Relaxed crystal structures

BaMn2O(PO4)2 (C2), relaxed in r2SCAN+U:
{"group": "C2", "cell": {"a": 8.942, "b": 4.941, "c": 8.478, "beta": 94.84}, "sites": [["Ba", "2a", 0, 0, 0], ["Mn", "4c", 0.1456, 0.4986, 0.6187], ["P", "4c", 0.1659, 0.4821, 0.2549], ["O", "2b", 0, 0.6779, 0.5], ["O", "4c", 0.0061, 0.4435, 0.7853], ["O", "4c", 0.2126, 0.3465, 0.4185], ["O", "4c", 0.2009, 0.787, 0.2568], ["O", "4c", 0.2527, 0.8309, 0.8671]]}

BaMn2O(PO4)2 (Pnma), relaxed in r2SCAN+U:
{"group": "Pnma", "cell": {"a": 14.078, "b": 6.199, "c": 8.581}, "sites": [["Ba", "4c", 0.2073, 0.25, 0.7569], ["Mn", "4a", 0, 0, 0], ["Mn", "4c", 0.0987, 0.25, 0.3242], ["P", "4c", 0.3177, 0.25, 0.3937], ["P", "4c", 0.0448, 0.75, 0.3324], ["O", "4c", 0.0272, 0.25, 0.1329], ["O", "4c", -0.0149, 0.75, 0.1807], ["O", "4c", 0.0208, 0.25, 0.5298], ["O", "4c", 0.2141, 0.25, 0.4568], ["O", "4c", 0.3156, 0.25, 0.2191], ["O", "8d", 0.3644, 0.0466, 0.4676], ["O", "8d", 0.114, 0.5557, 0.3246]]}

Li2Mn3Si2O8 (P1), relaxed in r2SCAN+U:
{"group": "P1", "cell": {"a": 5.03, "b": 8.89, "c": 13.269, "alpha": 107.31, "beta": 99.51, "gamma": 90.85}, "sites": [["Li", "1a", 0, 0, 0], ["Li", "1a", 0.028, 0.6982, 0.0599], ["Li", "1a", 0.2049, 0.8315, 0.3126], ["Li", "1a", 0.2709, 0.9278, 0.5613], ["Li", "1a", 0.8071, 0.1196, 0.6776], ["Li", "1a", 0.9215, 0.2103, 0.8855], ["Mn", "1a", 0.1497, 0.1336, 0.2428], ["Mn", "1a", 0.2326, 0.5191, 0.392], ["Mn", "1a", 0.3868, 0.2994, 0.7441], ["Mn", "1a", 0.466, 0.7127, 0.8991], ["Mn", "1a", 0.4755, 0.1962, 0.0268], ["Mn", "1a", 0.5617, 0.6057, 0.1918], ["Mn", "1a", 0.7505, 0.0391, 0.393], ["Mn", "1a", 0.8047, 0.7955, 0.6981], ["Mn", "1a", 0.8276, 0.4425, 0.5519], ["Si", "1a", 0.0401, 0.3936, 0.1317], ["Si", "1a", 0.3087, 0.2195, 0.4906], ["Si", "1a", 0.3478, -0.0085, 0.7941], ["Si", "1a", 0.5674, 0.9252, 0.1376], ["Si", "1a", 0.7388, 0.7362, 0.4516], ["Si", "1a", 0.9192, 0.5117, 0.8098], ["O", "1a", 0.0125, 0.3294, 0.7809], ["O", "1a", 0.0718, 0.3575, 0.2479], ["O", "1a", 0.0989, 0.6362, 0.9149], ["O", "1a", 0.1043, -0.0399, 0.6901], ["O", "1a", 0.2045, 0.0533, 0.8998], ["O", "1a", 0.3393, 0.4052, 0.1012], ["O", "1a", 0.3446, 0.0785, 0.38], ["O", "1a", 0.3788, 0.7974, 0.165], ["O", "1a", 0.3574, 0.0586, 0.1182], ["O", "1a", 0.4257, 0.3875, 0.4839], ["O", "1a", 0.4654, 0.1736, 0.5926], ["O", "1a", 0.4833, 0.6724, 0.3493], ["O", "1a", 0.5108, 0.8338, 0.793], ["O", "1a", 0.577, 0.1248, 0.7957], ["O", "1a", 0.5973, 0.8135, 0.5546], ["O", "1a", 0.6087, 0.501, 0.8292], ["O", "1a", 0.7186, 0.8568, 0.0356], ["O", "1a", 0.8096, 0.0048, 0.2401], ["O", "1a", 0.8745, 0.2408, 0.039], ["O", "1a", 0.9142, 0.5892, 0.4671], ["O", "1a", 0.9169, 0.5643, 0.1437], ["O", "1a", 0.9239, 0.5769, 0.7059], ["O", "1a", 0.949, 0.8567, 0.4261], ["O", "1a", 0.9863, 0.2305, 0.4929]]}
